Relaxed structures from a DFT study of an adlayer of NH on Si-terminated C54-TiSi2(111)

They can include metastable forms and reference structures, such as a clean host or a free molecule. Learned potentials proposed many of the starting structures, and made any amorphous part.

A slab (H21N21Si48Ti24), relaxed in rev-vdW-DF2 with the first 30 atoms held:
114
Lattice="11.8869 0 0 -3.2621 11.4608 0 0 0 22.5" pbc="T T F"
Si 0.07 2.651 6
Si 6.014 2.651 6
Si 2.945 6.471 6
Si 8.889 6.471 6
Si -0.123 10.292 6
Si 5.82 10.292 6
Si 3.042 1.896 6.934
Si 8.986 1.896 6.934
Si -0.026 5.716 6.934
Si 5.917 5.716 6.934
Si 2.849 9.536 6.934
Si 8.792 9.536 6.934
Ti 5.072 0.384 7.256
Ti 11.016 0.384 7.256
Ti 2.004 4.204 7.256
Ti 7.947 4.204 7.256
Ti -1.065 8.024 7.256
Ti 4.879 8.024 7.256
Ti -0.968 3.448 8.19
Ti 4.975 3.448 8.19
Ti 1.907 7.269 8.19
Ti 7.85 7.269 8.19
Ti -1.162 11.089 8.19
Ti 4.782 11.089 8.19
Si 1.062 1.936 8.512
Si 7.005 1.936 8.512
Si 3.937 5.757 8.512
Si 9.88 5.757 8.512
Si 0.868 9.577 8.512
Si 6.812 9.577 8.512
Si 4.032 1.211 9.4
Si 6.895 5.022 9.396
Si -2.104 8.831 9.399
Si 9.96 1.148 9.456
Si 0.964 4.98 9.474
Si 3.801 8.791 9.456
Si 8.827 3.386 9.741
Si 2.951 3.457 9.71
Si -0.176 7.202 9.746
Si 5.817 7.287 9.722
Si 8.704 11.082 9.708
Si 2.694 11.039 9.762
Si -0.053 2.613 10.581
Si 5.888 2.667 10.647
Si 2.808 6.456 10.645
Si 8.777 6.503 10.628
Si 5.693 10.223 10.594
Si -0.22 10.369 10.611
Ti 7.913 1.025 10.879
Ti -1.103 4.861 10.872
Ti 1.721 8.711 10.894
Ti 1.995 1.182 10.973
Ti 4.871 4.986 10.991
Ti 7.771 8.8 10.999
Ti 4.849 0.637 11.89
Ti 7.761 4.472 11.887
Ti -1.138 8.319 11.914
Ti 10.916 0.008 12.041
Ti 1.889 3.878 12.034
Ti 4.721 7.689 12.061
N 3.272 2.026 12.482
Si 9.971 3.122 12.53
N 6.141 5.844 12.482
N 9.073 9.66 12.482
Si 3.809 10.67 12.504
Si 4.522 3.249 12.836
Si 7.392 7.069 12.837
Si -1.555 10.895 12.804
Si 7.278 2.147 13.001
Si 10.142 5.999 12.987
Si 1.072 7.212 13.024
N 8.007 0.62 13.101
N -0.99 4.488 13.147
Si 1.356 9.592 13.241
Si 0.708 1.778 13.339
N 10.829 1.786 13.276
N 1.789 5.645 13.342
N 4.731 9.423 13.336
H 3.022 1.654 13.418
H 5.895 5.468 13.417
Si 3.563 5.614 13.377
H 8.829 9.298 13.422
Si 6.479 9.409 13.402
N 5.695 2.176 13.637
N 8.472 3.251 13.586
N 8.54 5.937 13.576
N -0.35 9.868 13.56
N 2.378 10.934 13.596
H 8.86 0.377 13.663
H -0.13 4.234 13.7
N -0.663 7.137 13.67
N 1.216 3.246 13.991
N 4.123 7.062 14.014
N 7.001 10.885 14.011
N 1.236 0.387 14.225
H 10.415 1.475 14.165
H 1.425 5.256 14.225
H 4.281 9.069 14.189
N 4.075 4.205 14.252
N 7.01 8.015 14.277
N 1.584 8.27 14.37
H 8.585 3.629 14.533
H 8.347 5.66 14.544
H -0.593 9.605 14.525
H 2.551 11.351 14.519
H 5.501 1.932 14.613
H 2.04 3.268 14.598
H 4.982 7.064 14.572
H -0.669 7.516 14.621
H 2.574 8.021 14.559
H 7.837 10.938 14.6
H 1.549 0.342 15.198
H 4.368 4.157 15.231
H 7.289 7.941 15.258

A slab (H21N21Si48Ti24), relaxed in rev-vdW-DF2 with the first 30 atoms held:
114
Lattice="11.8869 0 0 -3.2621 11.4608 0 0 0 22.5" pbc="T T F"
Si 0.07 2.651 6
Si 6.014 2.651 6
Si 2.945 6.471 6
Si 8.889 6.471 6
Si -0.123 10.292 6
Si 5.82 10.292 6
Si 3.042 1.896 6.934
Si 8.986 1.896 6.934
Si -0.026 5.716 6.934
Si 5.917 5.716 6.934
Si 2.849 9.536 6.934
Si 8.792 9.536 6.934
Ti 5.072 0.384 7.256
Ti 11.016 0.384 7.256
Ti 2.004 4.204 7.256
Ti 7.947 4.204 7.256
Ti -1.065 8.024 7.256
Ti 4.879 8.024 7.256
Ti -0.968 3.448 8.19
Ti 4.975 3.448 8.19
Ti 1.907 7.269 8.19
Ti 7.85 7.269 8.19
Ti -1.162 11.089 8.19
Ti 4.782 11.089 8.19
Si 1.062 1.936 8.512
Si 7.005 1.936 8.512
Si 3.937 5.757 8.512
Si 9.88 5.757 8.512
Si 0.868 9.577 8.512
Si 6.812 9.577 8.512
Si 4.033 1.192 9.406
Si 6.892 5.008 9.395
Si -2.127 8.88 9.373
Si 9.981 1.176 9.452
Si 0.944 4.968 9.471
Si 3.821 8.794 9.482
Si 2.952 3.459 9.711
Si -0.17 7.202 9.664
Si 5.829 7.266 9.714
Si 8.836 3.397 9.754
Si 2.712 11.025 9.776
Si 8.694 11.118 9.755
Si -0.019 2.702 10.629
Si 5.896 2.678 10.634
Si 2.796 6.41 10.612
Si 8.725 6.518 10.575
Si 5.742 10.302 10.583
Si -0.246 10.271 10.672
Ti 7.936 1.076 10.888
Ti -1.168 4.936 10.908
Ti 1.747 8.671 10.932
Ti 1.998 1.153 10.973
Ti 4.878 4.975 10.999
Ti 7.761 8.828 10.998
Ti -1.303 8.055 11.733
Ti 4.893 0.66 11.905
Ti 7.843 4.499 11.911
Ti 1.89 3.897 12.032
Ti 4.769 7.635 12.039
Ti 7.856 11.403 12.25
N 3.253 2.013 12.48
N 6.166 5.833 12.489
N 9.172 9.49 12.548
Si 3.895 10.774 12.498
Si 0.88 6.968 12.632
Si 4.497 3.255 12.839
Si 7.426 7.067 12.803
Si -1.514 10.781 12.815
Si 7.256 2.196 13.008
Si 10.023 3.455 13.018
N 8.034 0.696 13.149
Si 1.177 9.845 13.105
Si 0.628 1.915 13.248
N 1.873 8.31 13.206
N 4.717 9.415 13.235
N 10.743 1.893 13.297
N 1.78 5.633 13.33
Si -1.541 5.881 13.306
Si 6.482 9.4 13.33
H 2.997 1.641 13.413
H 5.914 5.474 13.427
Si 3.542 5.6 13.4
H 8.926 9.133 13.489
N 5.649 2.136 13.592
N 8.626 6.045 13.57
N 2.442 10.919 13.563
H 8.901 0.453 13.679
N 8.312 3.351 13.702
N -0.583 7.274 13.683
H 2.737 8.036 13.743
N -0.271 10.201 13.935
N 0.921 0.37 13.968
N 1.249 3.252 14.036
N 4.092 7.068 14.002
H 4.299 9.143 14.135
N 6.964 10.852 14.052
H 10.439 1.519 14.209
H 1.348 5.186 14.151
N 6.954 8.004 14.233
N 4.092 4.208 14.27
N -1.27 4.506 14.336
H -0.29 4.225 14.535
H 8.363 5.784 14.53
H -0.531 7.886 14.507
H 2.596 11.343 14.482
H 5.453 1.866 14.561
H 2.113 3.18 14.577
H 8.283 3.737 14.649
H 4.926 7.103 14.595
H -0.251 10.637 14.859
H 7.526 10.816 14.904
H 0.71 0.155 14.956
H 7.253 7.939 15.209
H 4.34 4.132 15.26

A slab (H21N21Si48Ti24), relaxed in rev-vdW-DF2 with the first 30 atoms held:
114
Lattice="11.8869 0 0 -3.2621 11.4608 0 0 0 22.5" pbc="T T F"
Si 0.07 2.651 6
Si 6.014 2.651 6
Si 2.945 6.471 6
Si 8.889 6.471 6
Si -0.123 10.292 6
Si 5.82 10.292 6
Si 3.042 1.896 6.934
Si 8.986 1.896 6.934
Si -0.026 5.716 6.934
Si 5.917 5.716 6.934
Si 2.849 9.536 6.934
Si 8.792 9.536 6.934
Ti 5.072 0.384 7.256
Ti 11.016 0.384 7.256
Ti 2.004 4.204 7.256
Ti 7.947 4.204 7.256
Ti -1.065 8.024 7.256
Ti 4.879 8.024 7.256
Ti -0.968 3.448 8.19
Ti 4.975 3.448 8.19
Ti 1.907 7.269 8.19
Ti 7.85 7.269 8.19
Ti -1.162 11.089 8.19
Ti 4.782 11.089 8.19
Si 1.062 1.936 8.512
Si 7.005 1.936 8.512
Si 3.937 5.757 8.512
Si 9.88 5.757 8.512
Si 0.868 9.577 8.512
Si 6.812 9.577 8.512
Si 4.016 1.203 9.385
Si 6.885 5.064 9.374
Si -2.098 8.832 9.409
Si 9.959 1.145 9.464
Si 0.966 4.972 9.49
Si 3.832 8.819 9.459
Si 8.839 3.371 9.655
Si 2.957 3.455 9.717
Si 2.686 11.04 9.746
Si 8.705 11.094 9.709
Si -0.174 7.18 9.753
Si 5.816 7.312 9.768
Si -0.067 2.587 10.597
Si 5.845 2.682 10.583
Si 5.748 10.345 10.628
Si -0.236 10.353 10.604
Si 2.899 6.536 10.654
Si 8.788 6.453 10.685
Ti 7.851 1.105 10.893
Ti -1.123 4.829 10.89
Ti 1.723 8.719 10.854
Ti 2.007 1.169 10.983
Ti 4.886 5.004 11.003
Ti 7.766 8.788 10.983
Ti 7.712 4.219 11.724
Ti 4.949 0.636 11.903
Ti -1.141 8.316 11.915
Ti 1.9 3.824 12.046
Ti 10.934 0.045 12.053
Ti 4.957 7.549 12.292
N 3.305 1.997 12.482
N 6.305 5.653 12.542
N 9.063 9.644 12.467
Si 9.915 3.12 12.585
Si 4.568 3.218 12.807
Si 7.506 6.942 12.831
Si -1.563 10.883 12.814
Si 1.184 7.185 12.905
Si 3.921 11.069 12.987
N -0.973 4.488 13.113
Si 10.168 6.005 13.056
Si 1.313 9.619 13.202
N 10.818 1.8 13.313
Si 7.49 2.047 13.292
N 1.853 5.606 13.276
N 4.628 9.501 13.293
Si 6.406 9.522 13.258
H 3.055 1.635 13.42
Si 0.697 1.772 13.383
Si 3.624 5.553 13.369
H 8.804 9.278 13.401
H 6.071 5.282 13.48
N 5.778 2.214 13.582
N -0.507 7.095 13.58
N -0.394 9.804 13.554
N 8.469 3.43 13.654
H -0.131 4.223 13.686
N 2.229 10.992 13.675
N 8.728 6.294 13.933
N 1.225 3.242 14.004
N 6.721 7.997 14.001
N 7.034 10.873 14.018
N 4.181 6.97 14.102
N 1.253 0.376 14.238
H 10.39 1.411 14.164
N 4.081 4.136 14.242
H 1.454 5.266 14.165
N 1.682 8.261 14.237
H 4.306 9.126 14.197
N 7.798 0.666 14.292
H 8.782 0.389 14.48
H 5.523 1.968 14.548
H 8.524 4.059 14.464
H -0.465 7.504 14.519
H 2.671 8.056 14.455
H -0.627 9.539 14.52
H 2.054 3.269 14.605
H 7.875 10.809 14.594
H 2.236 11.378 14.626
H 8.798 6.77 14.835
H 4.799 6.87 14.909
H 6.535 7.795 14.995
H 1.519 0.301 15.223
H 4.388 4.068 15.215

A slab (H22N22Si48Ti24), relaxed in rev-vdW-DF2 with the first 30 atoms held:
116
Lattice="11.8869 0 0 -3.2621 11.4608 0 0 0 22.5" pbc="T T F"
Si 0.07 2.651 6
Si 6.014 2.651 6
Si 2.945 6.471 6
Si 8.889 6.471 6
Si -0.123 10.292 6
Si 5.82 10.292 6
Si 3.042 1.896 6.934
Si 8.986 1.896 6.934
Si -0.026 5.716 6.934
Si 5.917 5.716 6.934
Si 2.849 9.536 6.934
Si 8.792 9.536 6.934
Ti 5.072 0.384 7.256
Ti 11.016 0.384 7.256
Ti 2.004 4.204 7.256
Ti 7.947 4.204 7.256
Ti -1.065 8.024 7.256
Ti 4.879 8.024 7.256
Ti -0.968 3.448 8.19
Ti 4.975 3.448 8.19
Ti 1.907 7.269 8.19
Ti 7.85 7.269 8.19
Ti -1.162 11.089 8.19
Ti 4.782 11.089 8.19
Si 1.062 1.936 8.512
Si 7.005 1.936 8.512
Si 3.937 5.757 8.512
Si 9.88 5.757 8.512
Si 0.868 9.577 8.512
Si 6.812 9.577 8.512
Si 9.946 1.133 9.44
Si 4.002 1.21 9.413
Si 6.892 5.012 9.394
Si -2.106 8.821 9.392
Si 3.805 8.806 9.438
Si 0.967 4.99 9.48
Si 8.816 3.378 9.748
Si 2.943 3.453 9.707
Si 5.805 7.274 9.666
Si 8.699 11.076 9.668
Si -0.142 7.218 9.791
Si 2.662 11.065 9.781
Si -0.066 2.583 10.593
Si 5.83 2.655 10.634
Si 2.794 6.46 10.621
Si 8.796 6.468 10.64
Si 5.729 10.173 10.612
Si -0.224 10.345 10.651
Ti 7.887 1.009 10.829
Ti -1.103 4.831 10.866
Ti 7.786 8.724 10.935
Ti 1.973 1.162 10.975
Ti 4.856 5.005 10.971
Ti 1.805 8.781 11.04
Ti 7.676 4.479 11.886
Ti 4.768 7.891 11.93
Ti -1.229 8.299 11.917
Ti 10.936 0.009 11.974
Ti 4.777 0.66 11.951
Ti 1.884 3.895 12.019
N 8.945 9.647 12.392
N 3.221 2.049 12.482
Si 9.885 3.057 12.472
N 6.084 5.846 12.48
N 3.213 9.28 12.588
Si 4.48 3.285 12.799
Si -1.67 10.86 12.78
Si 7.222 2.099 12.931
Si 10.009 5.943 12.949
Si 7.255 7.124 12.933
N 7.747 0.449 13.031
N -1.098 4.444 13.113
Si 0.933 7.172 13.097
H 8.766 0.203 13.285
N 10.742 1.745 13.271
Si 0.623 1.776 13.306
N 1.737 5.652 13.336
Si 3.525 5.701 13.276
H 3.339 8.473 13.296
H 8.554 9.367 13.307
H 2.951 1.693 13.418
H 5.822 5.455 13.405
Si 1.122 9.583 13.371
N 5.648 2.199 13.596
N 8.412 3.168 13.566
N 8.427 5.931 13.586
N -0.59 9.764 13.605
H -0.242 4.219 13.678
N -0.793 7.065 13.652
Si 3.619 10.567 13.681
N 6.82 10.717 13.662
N 4.059 7.165 13.941
Si 5.953 9.244 13.879
N 1.95 11.035 13.948
N 1.145 3.24 13.96
N 1.117 0.371 14.174
H 10.324 1.524 14.183
N 4.052 4.299 14.179
H 1.425 5.201 14.211
H 8.531 3.522 14.524
H 8.253 5.601 14.541
N 6.893 7.916 14.504
N 1.354 8.228 14.478
H -0.904 9.503 14.548
H 5.504 2.013 14.593
H 1.942 3.226 14.601
H 4.854 7.09 14.584
H -0.846 7.446 14.602
H 7.098 11.126 14.564
H 4.872 0.062 14.778
H 2.319 8.017 14.764
N 4.615 9.895 14.934
H 1.157 0.197 15.182
H 4.245 4.228 15.184
H 7.459 7.865 15.356
H 4.121 9.156 15.448

A slab (H22N22Si48Ti24), relaxed in rev-vdW-DF2 with the first 30 atoms held:
116
Lattice="11.8869 0 0 -3.2621 11.4608 0 0 0 22.5" pbc="T T F"
Si 0.07 2.651 6
Si 6.014 2.651 6
Si 2.945 6.471 6
Si 8.889 6.471 6
Si -0.123 10.292 6
Si 5.82 10.292 6
Si 3.042 1.896 6.934
Si 8.986 1.896 6.934
Si -0.026 5.716 6.934
Si 5.917 5.716 6.934
Si 2.849 9.536 6.934
Si 8.792 9.536 6.934
Ti 5.072 0.384 7.256
Ti 11.016 0.384 7.256
Ti 2.004 4.204 7.256
Ti 7.947 4.204 7.256
Ti -1.065 8.024 7.256
Ti 4.879 8.024 7.256
Ti -0.968 3.448 8.19
Ti 4.975 3.448 8.19
Ti 1.907 7.269 8.19
Ti 7.85 7.269 8.19
Ti -1.162 11.089 8.19
Ti 4.782 11.089 8.19
Si 1.062 1.936 8.512
Si 7.005 1.936 8.512
Si 3.937 5.757 8.512
Si 9.88 5.757 8.512
Si 0.868 9.577 8.512
Si 6.812 9.577 8.512
Si 4.01 1.175 9.426
Si 9.968 1.237 9.396
Si 0.956 5.005 9.433
Si 6.822 5.005 9.367
Si -2.178 8.859 9.44
Si 3.773 8.865 9.386
Si 8.881 3.489 9.643
Si 5.731 7.292 9.641
Si 2.912 3.406 9.691
Si -0.186 7.352 9.735
Si 8.684 11.112 9.696
Si 2.684 11.162 9.715
Si 5.784 10.376 10.529
Si -0.045 2.701 10.575
Si 2.741 6.428 10.627
Si 5.947 2.673 10.72
Si 8.756 6.485 10.685
Si -0.231 10.271 10.718
Ti 2.002 1.162 10.945
Ti 4.742 4.898 10.871
Ti -1.053 5.09 10.941
Ti 1.832 8.764 11.035
Ti 8.044 1.266 11.086
Ti 7.634 8.725 11.122
Si 3.778 10.445 11.688
Si 6.683 6.109 11.768
Ti 10.769 0.281 11.94
Ti 1.907 3.897 11.99
Ti 8.165 3.891 11.986
Ti 4.778 7.904 12.017
Ti -1.459 8.01 12.055
Ti 4.849 0.571 12.216
N 8.8 9.806 12.413
N 9.557 2.05 12.471
N 3.182 2.1 12.523
N -0.331 6.234 12.579
N 3.285 9.101 12.632
Si 10.602 3.478 12.797
Si 1.259 6.922 12.821
Si -1.655 10.747 12.801
N 7.149 0.289 12.88
Si 4.555 3.253 12.869
N 6.498 8.658 13.022
Si 0.694 1.585 13.059
N 7.282 5.501 13.328
Si 3.906 5.634 13.303
H 8.489 9.43 13.322
H 2.953 1.672 13.445
H 9.29 1.769 13.439
N 2.131 5.485 13.415
Si 0.915 9.391 13.425
Si 8.98 5.787 13.503
H -0.562 5.877 13.519
Si 7.162 2.009 13.571
H 6.795 7.85 13.594
N -0.816 9.414 13.579
N 5.435 1.988 13.73
N 0.282 3.162 13.658
H 3.286 9.195 13.66
N 4.488 7.11 13.804
H 4.121 11.226 13.758
N 9.418 7.339 13.93
N 1.393 10.952 13.902
N 6.996 11.309 13.896
N 9.599 4.265 14.049
N 1.432 0.473 14.138
H 6.605 5.229 14.054
Si 6.132 9.898 14.159
N 4.412 4.301 14.256
N 1.24 7.908 14.315
H 1.821 5.245 14.366
H 9.862 0.573 14.521
H -1.155 9.213 14.527
H -1.725 7.356 14.637
H 4.43 7.719 14.634
H 5.043 1.772 14.652
H 0.308 3.362 14.663
H 9.064 3.609 14.701
H 1.974 11.127 14.727
N 8.132 2.066 14.939
H 2.054 7.819 14.927
H 1.326 0.294 15.138
N 4.863 9.66 15.177
H 4.5 4.156 15.262
H 7.729 1.844 15.853
H 4.784 10.324 15.953

A slab (H23N23Si48Ti24), relaxed in rev-vdW-DF2 with the first 30 atoms held:
118
Lattice="11.8869 0 0 -3.2621 11.4608 0 0 0 22.5" pbc="T T F"
Si 0.07 2.651 6
Si 6.014 2.651 6
Si 2.945 6.471 6
Si 8.889 6.471 6
Si -0.123 10.292 6
Si 5.82 10.292 6
Si 3.042 1.896 6.934
Si 8.986 1.896 6.934
Si -0.026 5.716 6.934
Si 5.917 5.716 6.934
Si 2.849 9.536 6.934
Si 8.792 9.536 6.934
Ti 5.072 0.384 7.256
Ti 11.016 0.384 7.256
Ti 2.004 4.204 7.256
Ti 7.947 4.204 7.256
Ti -1.065 8.024 7.256
Ti 4.879 8.024 7.256
Ti -0.968 3.448 8.19
Ti 4.975 3.448 8.19
Ti 1.907 7.269 8.19
Ti 7.85 7.269 8.19
Ti -1.162 11.089 8.19
Ti 4.782 11.089 8.19
Si 1.062 1.936 8.512
Si 7.005 1.936 8.512
Si 3.937 5.757 8.512
Si 9.88 5.757 8.512
Si 0.868 9.577 8.512
Si 6.812 9.577 8.512
Si 3.977 1.184 9.404
Si 9.979 1.238 9.382
Si 0.924 5.036 9.411
Si 6.84 4.998 9.37
Si -2.169 8.855 9.438
Si 3.767 8.868 9.376
Si 5.72 7.298 9.616
Si 2.89 3.423 9.705
Si 8.899 3.493 9.661
Si 8.685 11.106 9.689
Si 2.666 11.164 9.692
Si -0.183 7.348 9.75
Si 5.821 10.389 10.542
Si 2.743 6.443 10.594
Si 0.02 2.715 10.72
Si 5.956 2.667 10.676
Si 8.784 6.477 10.685
Si -0.201 10.299 10.713
Ti 4.744 4.897 10.839
Ti 1.984 1.147 11.003
Ti 8.019 1.224 11.004
Ti -1.02 5.061 11.029
Ti 1.825 8.761 11.025
Ti 7.639 8.729 11.113
Si 6.666 6.165 11.698
Si 3.793 10.438 11.655
Ti 10.855 0.348 11.905
Ti 8.075 3.911 11.98
Ti 4.766 7.937 11.993
Ti -1.462 7.999 12.078
Ti 4.913 0.53 12.205
Ti 2.13 3.785 12.191
N 9.42 1.986 12.34
N 3.353 1.966 12.366
N 8.819 9.768 12.389
N -0.334 6.232 12.628
N 3.258 9.116 12.608
N 7.131 0.316 12.829
Si 4.681 3.247 12.822
Si 1.257 6.937 12.83
Si -1.709 10.787 12.833
Si 10.464 3.322 12.9
N 6.481 8.687 12.98
H 3.128 1.535 13.283
H 9.203 1.572 13.273
N 7.228 5.616 13.27
Si 3.965 5.699 13.265
H 8.471 9.429 13.299
N 2.201 5.556 13.366
Si 0.914 9.397 13.427
Si 8.92 5.854 13.467
N -0.815 9.419 13.536
Si 7.156 2.051 13.609
H -0.561 5.856 13.562
H 6.756 7.88 13.563
H 3.272 9.219 13.636
N 5.425 1.954 13.748
H 4.103 11.259 13.711
Si 0.968 1.892 13.835
N 4.5 7.182 13.785
N 7.025 11.297 13.815
N 1.404 10.946 13.911
N 9.399 4.282 13.961
H 6.542 5.289 13.966
N 9.418 7.366 13.956
Si 6.11 9.943 14.105
N -0.593 2.498 14.178
N 4.644 4.395 14.152
H 1.872 5.122 14.25
N 1.419 0.301 14.28
N 1.937 3.184 14.301
N 1.236 7.926 14.317
H 10.12 0.61 14.474
H -1.171 9.195 14.472
H 4.433 7.797 14.611
H 5.001 1.733 14.653
H 2.856 3.05 14.722
H 8.904 3.678 14.692
H -1.726 7.341 14.665
H 2.004 11.105 14.725
H 2.036 7.826 14.944
N 8.095 2.078 14.984
H -0.612 3.034 15.051
N 4.836 9.712 15.12
H 1.774 0.034 15.203
H 4.777 4.286 15.161
H 7.713 1.746 15.873
H 4.76 10.386 15.888

A slab (H23N23Si48Ti24), relaxed in rev-vdW-DF2 with the first 30 atoms held:
118
Lattice="11.8869 0 0 -3.2621 11.4608 0 0 0 22.5" pbc="T T F"
Si 0.07 2.651 6
Si 6.014 2.651 6
Si 2.945 6.471 6
Si 8.889 6.471 6
Si -0.123 10.292 6
Si 5.82 10.292 6
Si 3.042 1.896 6.934
Si 8.986 1.896 6.934
Si -0.026 5.716 6.934
Si 5.917 5.716 6.934
Si 2.849 9.536 6.934
Si 8.792 9.536 6.934
Ti 5.072 0.384 7.256
Ti 11.016 0.384 7.256
Ti 2.004 4.204 7.256
Ti 7.947 4.204 7.256
Ti -1.065 8.024 7.256
Ti 4.879 8.024 7.256
Ti -0.968 3.448 8.19
Ti 4.975 3.448 8.19
Ti 1.907 7.269 8.19
Ti 7.85 7.269 8.19
Ti -1.162 11.089 8.19
Ti 4.782 11.089 8.19
Si 1.062 1.936 8.512
Si 7.005 1.936 8.512
Si 3.937 5.757 8.512
Si 9.88 5.757 8.512
Si 0.868 9.577 8.512
Si 6.812 9.577 8.512
Si 3.977 1.182 9.41
Si 9.983 1.243 9.384
Si 0.911 5.037 9.435
Si 6.842 5 9.37
Si -2.166 8.859 9.437
Si 3.768 8.869 9.374
Si 5.722 7.298 9.615
Si 2.889 3.421 9.7
Si 8.902 3.492 9.67
Si 8.69 11.101 9.672
Si 2.671 11.167 9.698
Si -0.173 7.34 9.765
Si 5.821 10.384 10.542
Si 2.746 6.441 10.591
Si 8.783 6.496 10.641
Si -0.004 2.706 10.706
Si 5.973 2.675 10.687
Si -0.212 10.294 10.72
Ti 4.747 4.894 10.835
Ti 1.975 1.144 11.002
Ti 8.026 1.223 11.013
Ti 1.83 8.76 11.028
Ti -1.046 5.061 11.096
Ti 7.642 8.726 11.111
Si 6.671 6.162 11.702
Si 3.793 10.426 11.663
Ti 10.888 0.35 11.866
Ti 8.093 3.899 11.994
Ti 4.775 7.938 11.98
Ti -1.462 8.034 12.07
Ti 4.905 0.54 12.192
Ti 2.084 3.802 12.172
N 3.326 1.984 12.377
N 9.45 1.972 12.356
N 8.831 9.792 12.372
N 3.267 9.093 12.604
N -0.353 6.267 12.674
Si 4.652 3.251 12.809
Si 1.258 6.976 12.846
N 7.144 0.28 12.855
Si -1.699 10.805 12.865
Si 10.454 3.306 12.997
N 6.481 8.713 12.992
H 9.225 1.475 13.241
H 3.095 1.563 13.296
N 2.188 5.573 13.344
N 7.265 5.596 13.257
Si 3.951 5.695 13.263
H 8.393 9.559 13.271
Si 8.983 5.838 13.386
Si 0.909 9.415 13.415
N -0.815 9.436 13.545
Si 7.168 1.972 13.617
H -0.582 5.986 13.642
H 6.61 7.869 13.572
H 3.232 9.136 13.635
N 5.442 1.978 13.709
H 4.078 11.192 13.736
Si 0.874 1.845 13.838
N 4.541 7.162 13.779
N 7.067 11.291 13.798
N 9.484 7.35 13.898
N 1.389 10.977 13.882
N 9.398 4.295 14.023
H 6.607 5.277 13.981
Si 6.102 9.977 14.109
N 1.801 3.207 14.196
N 4.562 4.365 14.158
H 1.848 5.161 14.23
N 1.414 0.298 14.326
N -0.687 2.433 14.324
H 8.707 7.891 14.293
N 1.369 7.989 14.282
H -1.196 9.049 14.417
H 10.324 0.604 14.473
H 5.06 1.784 14.641
H 4.343 7.768 14.588
H 2.705 3.15 14.666
H 1.971 11.141 14.708
H 8.862 3.837 14.793
N 7.777 2.05 15.15
H -0.522 3.096 15.092
N 4.827 9.772 15.116
H 1.789 0.039 15.241
H 4.787 4.264 15.151
H 1.088 7.735 15.232
H 8.738 1.837 15.414
H 4.713 10.475 15.854
